Relaxed surfaces of BaCa2Al2Si2 (Immm)

Miller indices refer to the conventional cell with roughly a = 4.2 Å, b = 4.8 Å, c = 18.4 Å. A slab's termination, or an adsorbate's site, needn't be the most stable one. Unless it was free, the lattice is the bulk crystal's, which may come from another functional.

A (001) slab (2 Al, 1 Ba, 2 Ca and 2 Si atoms), relaxed in RPBE:
7
Lattice="4.2278 0 0 0 4.8704 0 0 0 22.8752" pbc="T T F"
Ca 2.114 0 7.983
Si 0 2.435 8.633
Al 2.114 2.435 10.075
Ba 0 0 11.438
Al 2.114 2.435 12.8
Si 0 2.435 14.242
Ca 2.114 0 14.893

A (001) slab with H added as an adsorbate (4 Al, 2 Ba, 4 Ca, 1 H and 4 Si atoms), relaxed in RPBE with the first 8 atoms held:
15
Lattice="4.2278 4.8704 0 -4.2278 4.8704 0 0 0 22.8752" pbc="T T F"
Ca -2.114 4.87 6.733
Ca 2.114 4.87 6.733
Si 0 2.435 7.383
Si 0 7.306 7.383
Al -2.114 2.435 8.825
Al 2.114 2.435 8.825
Ba 0 0 10.188
Ba 0 4.87 10.188
Al -2.053 7.291 11.546
Al 2.053 7.291 11.546
Si 0 2.57 12.955
Si 0 7.353 13.068
Ca -2.106 4.876 13.621
Ca 2.106 4.876 13.621
H 0 1.321 13.964

A (001) slab with H added as an adsorbate (4 Al, 2 Ba, 4 Ca, 1 H and 4 Si atoms), relaxed in RPBE with the first 8 atoms held:
15
Lattice="4.2278 4.8704 0 -4.2278 4.8704 0 0 0 22.8752" pbc="T T F"
Ca -2.114 4.87 6.733
Ca 2.114 4.87 6.733
Si 0 2.435 7.383
Si 0 7.306 7.383
Al -2.114 2.435 8.825
Al 2.114 2.435 8.825
Ba 0 0 10.188
Ba 0 4.87 10.188
Al -2.017 7.306 11.541
Al 2.017 7.306 11.541
Si 0 2.435 12.806
Si 0 7.306 13.121
Ca -2.114 4.87 13.55
Ca 2.114 4.87 13.55
H 0 2.435 14.368

A (001) slab with H added as an adsorbate (4 Al, 2 Ba, 4 Ca, 1 H and 4 Si atoms), relaxed in RPBE with the first 8 atoms held:
15
Lattice="4.2278 4.8704 0 -4.2278 4.8704 0 0 0 22.8752" pbc="T T F"
Ca -2.114 4.87 6.733
Ca 2.114 4.87 6.733
Si 0 2.435 7.383
Si 0 7.306 7.383
Al -2.114 2.435 8.825
Al 2.114 2.435 8.825
Ba 0 0 10.188
Ba 0 4.87 10.188
Al -2.114 2.435 11.571
Al 2.114 2.435 11.571
Si 0 2.525 12.891
Si 0 7.216 12.891
Ca -2.429 4.87 13.912
Ca 2.429 4.87 13.912
H 0 0 15.216

A (001) slab (4 Al, 2 Ba, 4 Ca and 4 Si atoms), relaxed in r2SCAN:
14
Lattice="4.1903 0 0 0 4.8281 0 0 0 32.1042" pbc="T T F"
Ca 2.095 0 7.976
Si 0 2.414 8.645
Al 2.095 2.414 10.054
Ba 0 0 11.399
Al 2.095 2.414 12.742
Si 0 2.414 14.123
Ca 2.095 0 14.899
Ca 0 2.414 17.205
Si 2.095 0 17.981
Al 0 0 19.362
Ba 2.095 2.414 20.705
Al 0 0 22.05
Si 2.095 0 23.459
Ca 0 2.414 24.128

A (013) slab (8 Al, 4 Ba, 8 Ca and 8 Si atoms), relaxed in r2SCAN:
28
Lattice="4.1903 0 0 2.0952 11.7921 0 0 0 30.5535" pbc="T T F"
Ca 4.19 9.107 8.374
Al 2.095 0.473 8.639
Ba 4.19 3.048 9.25
Si 2.095 11.015 9.253
Si 4.19 6.658 9.989
Al 2.095 5.538 10.621
Ca 2.095 8.676 11.359
Ca 2.095 0.217 11.784
Al 2.095 3.345 12.133
Si 4.19 2.274 13.053
Ba 4.19 5.885 13.374
Si 4.19 9.586 13.656
Al 2.095 8.479 14.495
Ca 2.095 11.657 15.108
Ca 2.095 3.169 15.445
Al 2.095 6.347 16.058
Si 4.19 5.24 16.897
Ba 4.19 8.941 17.179
Si 2.095 0.76 17.501
Al 2.095 11.481 18.421
Ca 4.19 2.817 18.77
Ca 2.095 6.15 19.195
Al 2.095 9.289 19.933
Si 4.19 8.168 20.565
Si 2.095 3.811 21.3
Ba 4.19 11.778 21.303
Al 4.19 2.561 21.914
Ca 4.19 5.719 22.18

A (011) slab (12 Al, 6 Ba, 12 Ca and 12 Si atoms), relaxed in r2SCAN:
42
Lattice="8.3806 0 0 2.0952 9.6141 0 0 0 29.8203" pbc="T T F"
Ba 8.38 0.324 7.868
Ca 8.386 6.126 9.125
Ca 4.189 6.185 9.112
Si 8.381 3.195 9.71
Al 6.195 1.978 9.845
Al 2.182 1.976 9.853
Si 4.186 3.368 9.897
Al 4.271 9.009 10.391
Al 8.293 9.006 10.368
Si 2.086 7.681 10.695
Si 6.291 7.558 10.86
Ca 2.09 4.6 11.796
Ca 6.291 4.578 11.808
Ba 8.379 1.181 12.522
Ba 4.191 1.183 12.585
Ca 4.208 7.473 13.402
Ca 8.364 7.474 13.391
Si 4.187 4.479 14.301
Si 8.384 4.469 14.264
Al 2.099 3.114 14.611
Al 6.282 3.117 14.618
Al 2.092 0.523 15.209
Al 6.289 0.52 15.202
Si 2.098 8.772 15.52
Si 6.282 8.782 15.557
Ca 2.077 5.779 16.418
Ca 6.302 5.777 16.429
Ba 8.38 2.454 17.236
Ba 4.192 2.456 17.298
Ca 4.195 8.651 18.024
Ca 8.375 8.673 18.012
Si 8.375 5.693 18.96
Si 4.2 5.57 19.125
Al 2.014 4.242 19.43
Al 6.373 4.245 19.452
Si 8.385 0.269 19.923
Al 2.009 1.661 19.967
Al 6.376 1.658 19.975
Si 4.19 0.442 20.11
Ca 2.097 7.066 20.708
Ca 6.28 7.125 20.696
Ba 4.191 3.313 21.952

A (112) slab (8 Al, 4 Ba, 8 Ca and 8 Si atoms), relaxed in r2SCAN:
28
Lattice="6.3929 0 0 -0.4499 9.8295 0 0 0 26.0308" pbc="T T F"
Ba 3.291 8.816 8.125
Si 2.019 1.99 8.167
Ca 5.06 2.768 8.323
Al 0.192 7.42 8.304
Al 0.55 0.243 8.937
Ca 1.842 4.853 9.02
Si 5.085 5.693 9.229
Si 5.455 1.005 10.861
Al 3.579 6.562 11.003
Ca 2.283 1.769 11.196
Ba 0.435 7.794 11.594
Ca 5.487 3.985 11.914
Al 3.621 9.044 11.856
Si 2.28 4.75 12.201
Si 2.266 9.815 13.83
Ca 5.901 0.75 14.117
Al 0.925 5.52 14.175
Ba 4.112 6.771 14.437
Ca 2.713 2.966 14.835
Al 0.967 8.003 15.028
Si 5.934 3.73 15.17
Si 5.854 8.872 16.802
Ca 2.705 9.712 17.011
Al 4.446 4.493 17.094
Ca -0.064 1.967 17.707
Al 4.354 7.145 17.727
Si 2.977 2.745 17.863
Ba 1.255 5.748 17.906
